Relaxed structures from a DFT study of Hf on Se's site in free-standing monolayer 1T-HfSe2

They can include metastable forms and reference structures, such as a clean host or a free molecule. Learned potentials proposed many of the starting structures, and made any amorphous part.

A slab (Hf37Se71, charge -2, net moment 6 μB), relaxed in r2SCAN+rVV10:
108
Lattice="22.5286 0 0 -11.2643 19.5103 0 0 0 19" pbc="T T F"
Se 2.001 1.015 7.617
Se 20.537 1.13 7.839
Se -0.095 4.413 7.84
Se 3.894 4.41 7.884
Se 11.271 17.186 7.881
Se 5.709 1.104 8.016
Se -7.487 17.268 8.014
Se 16.85 1.126 8.109
Se 7.569 4.363 8.15
Se 18.734 4.36 8.091
Se -1.935 7.609 8.109
Se 1.893 7.614 8.071
Se 13.149 14.026 8.146
Se -3.732 17.331 8.123
Se 7.495 17.318 8.07
Se 9.42 1.104 8.174
Se 13.14 1.107 8.193
Se 11.279 4.351 8.242
Se 15.011 4.355 8.221
Se 5.667 7.6 8.167
Se 9.411 7.589 8.239
Se 16.877 7.586 8.22
Se -3.774 10.83 8.192
Se -0.007 10.846 8.159
Se 3.774 10.839 8.171
Se 7.523 10.832 8.217
Se 11.275 10.818 8.238
Se 15.014 10.82 8.24
Se -5.631 14.054 8.172
Se -1.876 14.082 8.177
Se 1.884 14.089 8.18
Se 5.642 14.076 8.17
Se 9.394 14.056 8.165
Se 0.009 17.349 8.178
Se 3.746 17.348 8.159
Se 13.145 7.586 8.264
Hf -0.003 0.013 9.074
Hf 1.866 3.249 9.079
Hf -7.5 19.506 9.394
Hf -1.872 3.25 9.473
Hf 18.758 0.005 9.558
Hf 5.649 3.278 9.565
Hf -0.012 6.517 9.559
Hf 3.736 6.468 9.624
Hf 13.129 16.232 9.561
Hf 9.41 16.294 9.621
Hf 15.021 0.004 9.723
Hf 16.901 3.256 9.729
Hf 18.773 6.499 9.729
Hf -1.879 9.754 9.722
Hf 1.875 9.752 9.694
Hf 0 13.005 9.734
Hf 3.755 13.008 9.741
Hf -5.613 16.254 9.673
Hf -1.87 16.255 9.728
Hf 1.88 16.262 9.734
Hf 5.635 16.265 9.693
Hf -3.741 19.498 9.674
Hf 11.273 -0.002 9.752
Hf 9.402 3.245 9.774
Hf 13.156 3.251 9.796
Hf 7.515 6.513 9.762
Hf 11.279 6.501 9.831
Hf 15.029 6.499 9.82
Hf -5.623 9.745 9.795
Hf 5.627 9.747 9.754
Hf 13.152 9.745 9.83
Hf 9.39 9.755 9.8
Hf -7.495 12.999 9.771
Hf -3.748 13.002 9.751
Hf 7.515 13.018 9.753
Hf 11.26 12.999 9.759
Se 3.56 2.158 11.016
Se 1.803 5.17 11
Se -9.476 18.598 11.013
Se 9.568 18.618 10.998
Se -5.738 18.488 11.134
Se 18.928 2.15 11.151
Se 7.412 2.168 11.227
Se -1.784 5.297 11.151
Se 5.563 5.358 11.216
Se 0.015 8.587 11.223
Se 3.72 8.59 11.245
Se 7.565 15.248 11.243
Se -7.558 15.26 11.224
Se 11.285 15.267 11.213
Se 5.714 18.458 11.223
Hf 0.944 1.62 11.343
Se 11.255 2.155 11.34
Se 15.069 2.155 11.315
Se 9.357 5.404 11.346
Se 16.95 5.39 11.331
Se -3.718 8.637 11.315
Se 7.485 8.657 11.34
Se -5.625 11.939 11.338
Se -1.868 11.907 11.302
Se 1.88 11.896 11.286
Se 5.635 11.923 11.307
Se 9.389 11.954 11.339
Se 13.142 11.959 11.344
Se -3.782 15.2 11.282
Se -0.003 15.178 11.299
Se 3.782 15.188 11.286
Se -1.912 18.438 11.284
Se 1.897 18.428 11.302
Se 13.151 5.404 11.383
Se 11.256 8.678 11.38
Se 15.038 8.674 11.382

A slab (Hf37Se71, charge -2), relaxed in r2SCAN+rVV10:
108
Lattice="22.5286 0 0 -11.2643 19.5103 0 0 0 19" pbc="T T F"
Se 4.007 4.503 7.748
Se 20.496 1.101 7.785
Se -0.093 4.463 7.783
Se 11.247 17.043 7.753
Se 1.907 7.67 7.949
Se 5.646 1.048 8.018
Se 16.819 1.115 8.006
Se 7.598 4.349 8.028
Se 18.79 4.327 8.044
Se -1.943 7.641 8.006
Se 5.712 7.651 7.983
Se 7.539 10.824 8.048
Se 3.775 10.864 8.041
Se 9.374 13.992 7.986
Se 13.175 14.01 8.033
Se 5.623 14.063 8.042
Se -7.472 17.349 8.021
Se 7.455 17.277 7.952
Se 9.381 1.088 8.096
Se 13.115 1.098 8.11
Se 11.293 4.337 8.122
Se 15.032 4.336 8.124
Se 9.442 7.588 8.08
Se 13.172 7.572 8.122
Se 16.904 7.578 8.125
Se 11.293 10.795 8.083
Se 15.033 10.817 8.126
Se -3.779 10.857 8.112
Se -0.03 10.876 8.059
Se -5.639 14.096 8.1
Se -1.902 14.11 8.116
Se 1.853 14.106 8.065
Se -3.769 17.351 8.118
Se -0.028 17.355 8.115
Se 3.709 17.351 8.059
Se 1.792 1.134 8.21
Hf 1.981 3.624 9.063
Hf 10.995 19.237 9.068
Hf -1.771 3.191 9.478
Hf 5.615 3.268 9.482
Hf -0.001 6.59 9.452
Hf 3.848 6.598 9.503
Hf 9.353 16.133 9.507
Hf 13.119 16.267 9.489
Hf 7.435 19.47 9.453
Hf 14.994 0.002 9.637
Hf 16.934 3.246 9.636
Hf -3.729 6.475 9.636
Hf 7.54 6.501 9.599
Hf -1.89 9.777 9.638
Hf 1.885 9.788 9.557
Hf 5.666 9.779 9.613
Hf -0.011 13.021 9.647
Hf 3.743 13.015 9.611
Hf 7.508 12.967 9.615
Hf 11.283 12.984 9.604
Hf 5.608 16.238 9.558
Hf 1.86 16.263 9.647
Hf -7.452 19.479 9.629
Hf 7.502 0.025 9.652
Hf 11.252 0.012 9.681
Hf 9.366 3.258 9.666
Hf 13.142 3.259 9.688
Hf 11.28 6.5 9.678
Hf 15.039 6.493 9.691
Hf 9.414 9.741 9.652
Hf 13.153 9.745 9.681
Hf 16.892 9.753 9.691
Hf -3.77 13.014 9.683
Hf 15.004 13.024 9.671
Hf -5.656 16.255 9.654
Hf -1.897 16.271 9.676
Hf 1.158 1.503 10.904
Se 3.636 2.341 10.981
Se 1.869 5.388 10.958
Se -9.595 18.448 10.984
Se 9.409 18.451 10.962
Se 18.926 2.107 11.062
Se -1.746 5.319 11.062
Se 5.615 5.439 11.09
Se 0.033 8.641 11.114
Se 3.747 8.664 11.13
Se 7.512 15.187 11.133
Se 11.24 15.182 11.096
Se 5.675 18.415 11.115
Se 7.44 2.216 11.174
Se 11.266 2.171 11.232
Se 15.071 2.153 11.209
Se 9.367 5.429 11.224
Se 16.955 5.387 11.23
Se -3.714 8.634 11.211
Se 7.508 8.67 11.175
Se 11.264 8.672 11.242
Se -5.632 11.921 11.235
Se -1.871 11.919 11.231
Se 1.884 11.911 11.168
Se 5.626 11.927 11.192
Se 9.387 11.926 11.177
Se 13.125 11.937 11.228
Se -7.584 15.213 11.179
Se -3.784 15.194 11.23
Se -0.008 15.181 11.222
Se 3.769 15.177 11.169
Se -1.907 18.445 11.229
Se 1.885 18.426 11.23
Se 13.159 5.411 11.25
Se 15.036 8.661 11.252
Se -5.688 18.461 11.252

A slab (Hf37Se71), relaxed in r2SCAN+rVV10:
108
Lattice="22.5286 0 0 -11.2643 19.5103 0 0 0 19" pbc="T T F"
Se 7.657 4.441 7.381
Se -7.525 17.165 7.38
Se 5.569 1.123 7.524
Se 9.417 1.098 7.529
Se -0.146 4.422 7.496
Se 5.619 7.606 7.543
Se 9.406 7.611 7.541
Se 11.267 10.839 7.548
Se 13.132 14.065 7.541
Se -3.75 17.313 7.529
Se 11.243 17.347 7.541
Se 13.17 1.091 7.606
Se 20.63 1.15 7.636
Se 11.304 4.345 7.555
Se 15.048 4.33 7.611
Se 18.769 4.333 7.648
Se -1.876 7.597 7.648
Se 1.812 7.577 7.636
Se 13.157 7.589 7.567
Se 16.893 7.591 7.578
Se -3.733 10.82 7.61
Se 3.709 10.838 7.607
Se 15.027 10.828 7.566
Se 7.494 10.85 7.565
Se -5.618 14.055 7.554
Se -1.867 14.066 7.605
Se 1.864 14.088 7.622
Se 5.601 14.111 7.596
Se 9.371 14.101 7.565
Se 0.016 17.336 7.579
Se 3.753 17.36 7.622
Se 7.489 17.387 7.607
Se 16.913 1.111 7.655
Se 1.902 1.223 7.697
Se 3.648 4.248 7.697
Se -0.013 10.816 7.655
Hf 5.886 3.432 8.789
Hf -7.536 19.203 8.788
Hf 7.51 0.002 9.02
Hf 22.507 0.007 9.081
Hf 9.5 3.26 9.106
Hf 1.507 3.468 9.123
Hf -3.75 6.503 9.149
Hf 3.738 6.52 9.083
Hf 11.3 6.525 9.125
Hf 7.544 6.606 9.107
Hf 13.161 9.745 9.121
Hf 5.593 9.77 9.111
Hf 9.392 9.787 9.101
Hf 7.487 13.021 9.111
Hf 11.241 12.989 9.101
Hf 15.021 12.968 9.125
Hf -5.581 16.16 9.105
Hf 13.072 16.18 9.106
Hf -1.856 16.25 9.116
Hf 9.355 16.287 9.11
Hf 0.02 19.5 9.116
Hf 15.048 0.012 9.192
Hf 18.81 0.051 9.2
Hf 13.204 3.266 9.157
Hf 16.945 3.285 9.225
Hf 15.056 6.506 9.151
Hf -5.614 9.726 9.151
Hf -1.88 9.701 9.224
Hf 1.854 9.703 9.2
Hf -3.734 12.95 9.157
Hf 0.006 12.979 9.192
Hf 3.743 12.998 9.171
Hf 1.893 16.252 9.175
Hf 5.636 16.276 9.171
Hf -1.861 3.345 9.301
Hf -0.07 6.448 9.3
Se 7.42 2.22 10.53
Se -5.72 18.481 10.53
Se 5.683 5.337 10.573
Se 9.386 5.424 10.638
Se -7.511 15.176 10.637
Se -9.288 18.425 10.572
Se -1.93 18.459 10.639
Se 11.242 2.166 10.69
Se 13.129 5.43 10.699
Se 3.795 8.663 10.715
Se 7.509 8.679 10.676
Se 11.255 8.686 10.672
Se 15.006 8.681 10.703
Se -5.646 11.932 10.699
Se 1.88 11.918 10.744
Se 5.639 11.921 10.696
Se 9.381 11.928 10.676
Se 13.127 11.927 10.672
Se -3.763 15.198 10.689
Se -0.021 15.195 10.714
Se 3.753 15.178 10.728
Se 7.516 15.172 10.696
Se 11.259 15.174 10.675
Se 1.851 18.438 10.714
Se 5.64 18.43 10.744
Se 9.417 18.398 10.714
Se 0.016 1.967 10.841
Se 15.001 2.177 10.753
Se 18.777 2.178 10.815
Se 16.85 5.45 10.761
Se 2.058 5.508 10.842
Se -3.802 8.7 10.761
Se -0.005 8.667 10.815
Se -1.892 11.938 10.752
Se -2.092 5.547 10.915
Hf -0.02 4.347 11.62

A slab (Hf37Se71), relaxed in HSE06:
108
Lattice="22.623 0 0 -11.3115 19.5921 0 0 0 19" pbc="T T F"
Se 7.697 4.463 7.375
Se -7.558 17.225 7.372
Se 5.59 1.126 7.53
Se 9.454 1.103 7.528
Se -0.147 4.437 7.498
Se 5.638 7.629 7.541
Se 9.446 7.64 7.541
Se 11.314 10.881 7.544
Se 13.188 14.121 7.538
Se -3.768 17.385 7.526
Se 11.292 17.425 7.539
Se 13.221 1.095 7.599
Se 16.981 1.113 7.643
Se 20.713 1.154 7.62
Se 15.107 4.345 7.602
Se 18.846 4.343 7.63
Se 11.35 4.362 7.555
Se -1.88 7.63 7.628
Se 1.816 7.608 7.618
Se 13.209 7.618 7.565
Se 16.968 7.618 7.571
Se -3.751 10.866 7.598
Se -0.015 10.861 7.639
Se 3.722 10.881 7.591
Se 7.527 10.892 7.557
Se 15.088 10.873 7.563
Se -5.644 14.112 7.551
Se -1.879 14.126 7.596
Se 1.869 14.146 7.606
Se 5.625 14.168 7.581
Se 9.412 14.157 7.556
Se 0.011 17.409 7.57
Se 3.766 17.432 7.608
Se 7.519 17.46 7.592
Se 1.917 1.231 7.693
Se 3.662 4.253 7.695
Hf 5.916 3.453 8.782
Hf -7.574 19.272 8.78
Hf 7.539 0.001 9.02
Hf -0.023 0.04 9.072
Hf 9.54 3.273 9.108
Hf 1.504 3.484 9.142
Hf -3.735 6.51 9.131
Hf 3.723 6.53 9.072
Hf 15.128 6.53 9.142
Hf 7.571 6.636 9.104
Hf 11.349 6.55 9.127
Hf -5.632 9.757 9.14
Hf 5.609 9.804 9.097
Hf 9.429 9.827 9.098
Hf 13.217 9.784 9.118
Hf 11.285 13.042 9.096
Hf 15.084 13.019 9.124
Hf 7.516 13.076 9.099
Hf -5.605 16.223 9.104
Hf 13.12 16.247 9.1
Hf -1.865 16.317 9.111
Hf 9.396 16.363 9.096
Hf 0.018 19.58 9.113
Hf 15.11 0.011 9.181
Hf 18.891 0.055 9.188
Hf 13.261 3.278 9.154
Hf 17.022 3.298 9.212
Hf -1.887 9.734 9.208
Hf 1.857 9.736 9.185
Hf -3.749 13 9.15
Hf 0.004 13.032 9.178
Hf 3.756 13.05 9.155
Hf 1.898 16.319 9.162
Hf 5.658 16.345 9.156
Hf -1.859 3.364 9.307
Hf -0.073 6.461 9.304
Se 7.45 2.232 10.528
Se -5.75 18.553 10.526
Se 5.704 5.359 10.566
Se 9.424 5.447 10.638
Se -7.546 15.237 10.635
Se -9.33 18.501 10.564
Se -1.939 18.533 10.638
Se 11.291 2.173 10.69
Se 15.065 2.183 10.743
Se 13.187 5.453 10.695
Se 16.927 5.47 10.747
Se -3.814 8.73 10.745
Se 3.806 8.696 10.7
Se 7.536 8.718 10.672
Se 11.302 8.722 10.671
Se 15.072 8.714 10.696
Se -5.669 11.977 10.692
Se -1.899 11.985 10.74
Se 1.888 11.966 10.728
Se 5.661 11.969 10.681
Se 9.417 11.979 10.67
Se 13.179 11.974 10.669
Se 3.768 15.239 10.713
Se 7.547 15.235 10.681
Se 11.3 15.237 10.669
Se -3.778 15.257 10.687
Se -0.02 15.256 10.704
Se 1.86 18.511 10.706
Se 5.663 18.504 10.73
Se 9.455 18.476 10.701
Se -0.001 1.981 10.839
Se 18.849 2.183 10.808
Se 2.049 5.54 10.837
Se -0.008 8.708 10.805
Se -2.096 5.566 10.909
Hf -0.023 4.364 11.628

A slab (Hf37Se71, charge +2), relaxed in HSE06:
108
Lattice="22.623 0 0 -11.3115 19.5921 0 0 0 19" pbc="T T F"
Se 2.045 1.118 7.722
Se 0.106 4.477 7.725
Se 18.59 4.514 7.763
Se 11.319 17.108 7.76
Se -1.919 7.686 7.928
Se -7.499 17.353 7.926
Se 5.738 1.126 7.989
Se 16.945 1.102 7.987
Se 3.808 4.375 8.003
Se 14.977 4.396 8.045
Se 1.959 7.671 7.991
Se 16.868 7.681 8.017
Se -3.804 10.903 8.03
Se 0.025 10.914 8.027
Se 9.41 14.038 8.044
Se 13.201 14.033 8.015
Se -5.657 14.112 8.029
Se -1.871 14.158 8.045
Se -3.732 17.422 8.026
Se 7.541 17.389 7.986
Se 9.45 1.117 8.091
Se 13.187 1.114 8.086
Se 7.541 4.366 8.124
Se 11.282 4.366 8.142
Se 5.666 7.613 8.124
Se 13.141 7.621 8.127
Se 11.285 10.835 8.127
Se 3.807 10.891 8.092
Se 7.537 10.853 8.142
Se 15.039 10.86 8.084
Se 5.672 14.129 8.086
Se 1.91 14.156 8.073
Se 0.018 17.434 8.072
Se 3.779 17.42 8.065
Se 20.817 1.135 8.207
Se 9.406 7.607 8.163
Hf -1.95 3.647 9.001
Hf -11.014 19.345 8.998
Hf 1.872 3.256 9.358
Hf 0.018 6.634 9.428
Hf -7.443 19.556 9.426
Hf 16.91 3.343 9.472
Hf 18.782 6.646 9.484
Hf -1.886 9.841 9.534
Hf 9.465 16.238 9.47
Hf 13.261 16.209 9.481
Hf -5.618 16.304 9.533
Hf 7.416 19.519 9.461
Hf 15.037 0.007 9.61
Hf 5.653 3.259 9.631
Hf 3.764 6.53 9.631
Hf 1.894 9.822 9.605
Hf 16.946 9.827 9.623
Hf 15.098 13.028 9.622
Hf -3.757 13.07 9.595
Hf 0.005 13.076 9.608
Hf -1.87 16.324 9.608
Hf 1.885 16.327 9.621
Hf 5.638 16.284 9.61
Hf -3.743 19.587 9.604
Hf 11.302 0.002 9.652
Hf 9.418 3.268 9.7
Hf 13.174 3.275 9.688
Hf 7.521 6.519 9.717
Hf 11.281 6.525 9.726
Hf 15.031 6.56 9.653
Hf 5.653 9.787 9.7
Hf 9.406 9.772 9.726
Hf 13.175 9.783 9.702
Hf 7.537 13.037 9.687
Hf 11.312 13.003 9.652
Hf 3.767 13.053 9.652
Hf 21.459 1.504 10.929
Se -1.868 5.394 10.91
Se -9.46 18.544 10.907
Se 3.608 2.123 11.011
Se 18.993 2.295 10.973
Se 1.758 5.326 11.011
Se 9.598 18.567 10.972
Se 15.153 2.2 11.138
Se 17.017 5.435 11.095
Se -3.75 8.695 11.119
Se -0.027 8.674 11.092
Se -1.883 11.961 11.148
Se -3.78 15.247 11.147
Se -7.542 15.263 11.117
Se 7.597 15.289 11.136
Se 11.331 15.286 11.092
Se -5.698 18.497 11.09
Se 5.718 18.539 11.148
Se 7.485 2.144 11.202
Se 11.306 2.161 11.238
Se 5.587 5.402 11.216
Se 13.213 5.442 11.248
Se 3.714 8.675 11.202
Se 15.101 8.709 11.22
Se -5.639 11.983 11.183
Se 1.873 11.971 11.187
Se 5.64 11.977 11.238
Se 9.434 11.987 11.247
Se 13.207 11.99 11.22
Se 0.006 15.242 11.179
Se 3.791 15.261 11.194
Se -1.893 18.494 11.186
Se 1.916 18.51 11.194
Se 9.401 5.423 11.278
Se 7.512 8.695 11.278
Se 11.307 8.705 11.278

A slab (Hf37Se71), relaxed in HSE06:
108
Lattice="22.623 0 0 -11.3115 19.5921 0 0 0 19" pbc="T T F"
Se 4.046 4.492 7.749
Se 18.577 4.492 7.749
Se 1.943 0.935 7.78
Se 20.68 0.935 7.78
Se 5.731 1.083 7.943
Se 16.892 1.083 7.942
Se 9.457 1.096 8.027
Se 13.166 1.096 8.027
Se 7.631 4.386 7.985
Se 11.312 4.384 8.036
Se 14.992 4.386 7.985
Se -1.84 7.653 8.021
Se 1.839 7.653 8.02
Se 5.705 7.685 8.018
Se 16.918 7.685 8.019
Se -7.527 17.334 8.011
Se 7.527 17.334 8.01
Se -3.755 17.371 8.047
Se 3.755 17.371 8.046
Se 11.312 17.439 8.041
Se 9.448 7.663 8.061
Se 13.175 7.663 8.061
Se -3.762 10.875 8.105
Se 0 10.87 8.117
Se 3.762 10.876 8.104
Se 7.549 10.911 8.106
Se 11.312 10.917 8.109
Se 15.074 10.911 8.106
Se -5.648 14.12 8.099
Se -1.883 14.116 8.109
Se 1.882 14.116 8.108
Se 5.648 14.12 8.098
Se 9.434 14.163 8.107
Se 13.189 14.164 8.108
Se 0 17.384 8.065
Se 0 4.254 8.238
Hf 2.254 3.164 9.055
Hf 20.369 3.164 9.055
Hf -7.469 19.555 9.445
Hf 7.47 19.555 9.444
Hf 0 0.121 9.486
Hf 5.781 3.298 9.504
Hf 16.842 3.298 9.504
Hf -3.746 6.493 9.473
Hf 3.746 6.494 9.473
Hf -3.738 19.575 9.541
Hf 3.739 19.575 9.541
Hf 9.461 3.288 9.602
Hf 13.162 3.288 9.602
Hf 7.54 6.562 9.584
Hf 11.312 6.561 9.631
Hf 15.083 6.562 9.585
Hf -5.65 16.303 9.626
Hf -1.878 16.303 9.633
Hf 1.878 16.303 9.633
Hf 5.65 16.304 9.625
Hf -9.439 16.359 9.624
Hf 9.439 16.36 9.623
Hf 0 19.58 9.594
Hf 0 6.579 9.664
Hf -5.64 9.766 9.651
Hf -1.9 9.767 9.652
Hf 1.9 9.767 9.652
Hf 5.64 9.766 9.65
Hf 9.427 9.81 9.651
Hf 13.196 9.81 9.652
Hf -3.775 13.044 9.677
Hf 0 13.028 9.677
Hf 3.775 13.044 9.677
Hf 7.544 13.053 9.673
Hf 11.311 13.085 9.669
Hf 15.079 13.053 9.674
Se 3.749 2.18 10.947
Se 18.874 2.18 10.946
Hf 0 3.527 10.921
Se -1.989 5.228 10.972
Se 1.989 5.228 10.972
Se 7.536 2.173 11.114
Se 15.087 2.173 11.114
Se 5.664 5.42 11.084
Se 16.959 5.42 11.084
Se -5.663 18.542 11.103
Se 5.663 18.542 11.103
Se -9.446 18.656 11.058
Se 9.446 18.656 11.058
Se 11.312 2.169 11.163
Se 9.425 5.443 11.158
Se 13.198 5.443 11.158
Se -3.779 8.627 11.165
Se 3.779 8.627 11.165
Se 7.541 8.687 11.194
Se 11.311 8.713 11.211
Se 15.082 8.686 11.195
Se -1.886 11.938 11.227
Se 1.886 11.938 11.227
Se -5.663 11.969 11.221
Se 5.663 11.969 11.221
Se 9.429 11.986 11.23
Se 13.194 11.986 11.23
Se -3.772 15.245 11.205
Se 0 15.238 11.208
Se 3.772 15.245 11.205
Se -7.553 15.29 11.194
Se 7.553 15.29 11.193
Se 11.311 15.298 11.204
Se -1.894 18.513 11.154
Se 1.894 18.513 11.154
Se 0 8.654 11.251

A slab (Hf37Se71, charge -2), relaxed in HSE06:
108
Lattice="22.623 0 0 -11.3115 19.5921 0 0 0 19" pbc="T T F"
Se 2.022 1.01 7.529
Se 20.657 1.101 7.818
Se -0.052 4.415 7.817
Se 3.855 4.373 7.818
Se 11.335 17.332 7.814
Se 5.711 1.058 7.946
Se -7.487 17.384 7.942
Se 16.932 1.11 8.048
Se 7.562 4.343 8.024
Se 18.826 4.368 7.977
Se -1.922 7.637 8.044
Se 1.898 7.628 7.988
Se 5.656 7.617 8.033
Se 13.215 14.137 8.018
Se 9.426 14.15 8.03
Se 7.538 17.4 7.988
Se 9.432 1.079 8.094
Se 13.189 1.088 8.117
Se 11.323 4.348 8.105
Se 15.088 4.359 8.112
Se 9.435 7.612 8.08
Se 13.204 7.613 8.116
Se 16.964 7.608 8.109
Se -3.774 10.89 8.111
Se 0.001 10.887 8.092
Se 3.774 10.884 8.079
Se 7.543 10.882 8.073
Se 11.32 10.878 8.077
Se 15.092 10.875 8.099
Se -5.645 14.15 8.087
Se 5.657 14.147 8.08
Se -1.882 14.151 8.122
Se 1.886 14.15 8.115
Se -3.756 17.408 8.087
Se 0.001 17.413 8.125
Se 3.768 17.413 8.096
Hf 0.139 0.107 9.171
Hf 1.861 3.091 9.173
Hf 3.659 0.063 9.436
Hf -1.862 3.25 9.367
Hf 18.934 -0.001 9.493
Hf 5.528 3.214 9.483
Hf 3.74 6.408 9.527
Hf 0.04 6.458 9.492
Hf 9.516 16.413 9.525
Hf -9.447 16.464 9.477
Hf 7.462 0.021 9.618
Hf 15.109 -0.002 9.647
Hf 9.352 3.25 9.634
Hf 16.986 3.249 9.625
Hf -3.746 6.522 9.623
Hf 7.496 6.483 9.59
Hf -1.87 9.773 9.641
Hf 1.899 9.75 9.627
Hf 5.655 9.754 9.627
Hf 9.42 9.8 9.629
Hf 13.185 9.816 9.648
Hf -7.565 13.133 9.626
Hf 7.577 13.081 9.626
Hf 11.331 13.124 9.585
Hf 5.701 16.336 9.629
Hf -5.714 16.384 9.614
Hf 11.291 0.004 9.676
Hf 13.171 3.264 9.668
Hf 11.288 6.53 9.652
Hf 15.087 6.528 9.673
Hf -5.668 9.819 9.662
Hf 3.793 13.047 9.654
Hf -3.785 13.076 9.67
Hf 0.002 13.054 9.671
Hf -1.915 16.343 9.682
Hf 1.892 16.328 9.674
Se 1.826 5.23 10.985
Se 9.581 18.659 10.984
Se 3.658 2.225 11.055
Se 19.009 2.183 11.074
Se -1.814 5.303 11.072
Se 5.606 5.392 11.117
Se 0.015 8.621 11.137
Se 3.764 8.617 11.14
Se 7.617 15.289 11.139
Se 11.331 15.305 11.113
Se 5.739 18.532 11.14
Se -9.526 18.574 11.052
Se -5.78 18.573 11.129
Se 7.465 2.19 11.158
Se 11.297 2.185 11.217
Se 15.13 2.177 11.205
Se 9.386 5.434 11.187
Se 13.19 5.44 11.224
Se 17.003 5.422 11.196
Se -3.748 8.666 11.2
Se 7.533 8.682 11.172
Se 11.304 8.713 11.208
Se 15.081 8.716 11.221
Se 1.9 11.937 11.196
Se -5.671 11.981 11.21
Se -1.886 11.953 11.212
Se 5.677 11.96 11.181
Se 9.446 11.993 11.17
Se 13.184 12.012 11.181
Se 0.006 15.233 11.225
Se 3.809 15.242 11.198
Se -7.591 15.296 11.152
Se -3.807 15.261 11.207
Se -1.925 18.521 11.211
Se 1.902 18.512 11.217
Hf 1.208 1.477 11.471

A slab (Hf37Se71, charge +2), relaxed in rev-vdW-DF2:
108
Lattice="22.4991 0 0 -11.2495 19.4848 0 0 0 19" pbc="T T F"
Se 2.024 1.109 7.687
Se 0.097 4.445 7.687
Se 18.472 4.507 7.732
Se 11.264 16.991 7.731
Se -1.915 7.643 7.899
Se -7.463 17.253 7.898
Se 5.715 1.129 7.961
Se 16.848 1.101 7.956
Se 3.818 4.369 7.967
Se 14.885 4.382 8.028
Se 1.961 7.632 7.96
Se 16.771 7.643 8.005
Se -3.79 10.841 8.008
Se 0.027 10.853 7.994
Se 9.362 13.947 8.026
Se -5.631 14.03 8.007
Se 13.13 13.95 8.004
Se -1.862 14.08 8.011
Se 1.906 14.078 8.04
Se -3.712 17.33 7.994
Se 0.02 17.345 8.041
Se 3.762 17.327 8.035
Se 7.502 17.287 7.955
Se 9.405 1.119 8.069
Se 13.118 1.116 8.065
Se 7.51 4.349 8.111
Se 11.221 4.35 8.133
Se 5.646 7.576 8.111
Se 13.069 7.584 8.125
Se 3.796 10.833 8.068
Se 7.503 10.79 8.132
Se 11.228 10.773 8.124
Se 14.952 10.798 8.077
Se 5.65 14.05 8.064
Se 20.709 1.132 8.173
Se 9.361 7.569 8.16
Hf -1.964 3.637 8.975
Hf -10.957 19.213 8.973
Hf 1.895 3.259 9.304
Hf 0.018 6.605 9.405
Hf -7.396 19.445 9.405
Hf 7.37 19.408 9.447
Hf 16.817 3.322 9.469
Hf 18.675 6.613 9.49
Hf -1.873 9.788 9.518
Hf 9.41 16.149 9.467
Hf 13.189 16.113 9.489
Hf -5.584 16.217 9.518
Hf 11.244 0.004 9.646
Hf 14.956 0.007 9.599
Hf 5.634 3.241 9.634
Hf 3.751 6.506 9.633
Hf -5.645 9.774 9.63
Hf 1.888 9.772 9.592
Hf -7.482 12.957 9.63
Hf -3.733 13 9.585
Hf 0.007 13.007 9.589
Hf 3.75 12.983 9.645
Hf -1.857 16.236 9.589
Hf 1.877 16.239 9.603
Hf 5.609 16.196 9.599
Hf -3.718 19.482 9.592
Hf 9.378 3.254 9.707
Hf 13.114 3.259 9.697
Hf 7.482 6.484 9.728
Hf 11.221 6.489 9.742
Hf 14.948 6.524 9.666
Hf 5.632 9.742 9.706
Hf 9.355 9.719 9.741
Hf 13.103 9.729 9.724
Hf 11.249 12.929 9.665
Hf 7.504 12.974 9.695
Hf 21.357 1.504 10.906
Se -1.842 5.35 10.914
Se -9.414 18.463 10.913
Se 3.577 2.113 11
Se 18.893 2.286 10.965
Se 1.744 5.289 11
Se 9.551 18.466 10.964
Se 16.93 5.403 11.115
Se -3.717 8.649 11.136
Se -0.027 8.622 11.093
Se -7.494 15.189 11.135
Se 11.268 15.208 11.113
Se -5.671 18.398 11.093
Se 7.442 2.125 11.218
Se 15.075 2.182 11.156
Se 5.556 5.373 11.237
Se 3.686 8.63 11.217
Se -5.599 11.923 11.203
Se -1.866 11.896 11.15
Se 1.861 11.907 11.191
Se -3.755 15.168 11.15
Se 0.007 15.159 11.178
Se 3.77 15.183 11.2
Se 7.552 15.211 11.154
Se -1.883 18.39 11.191
Se 1.91 18.405 11.201
Se 5.694 18.442 11.159
Se 11.247 2.143 11.257
Se 9.351 5.391 11.307
Se 13.145 5.409 11.279
Se 7.469 8.651 11.307
Se 11.244 8.657 11.313
Se 15.026 8.662 11.251
Se 5.604 11.917 11.256
Se 9.382 11.927 11.277
Se 13.139 11.93 11.251
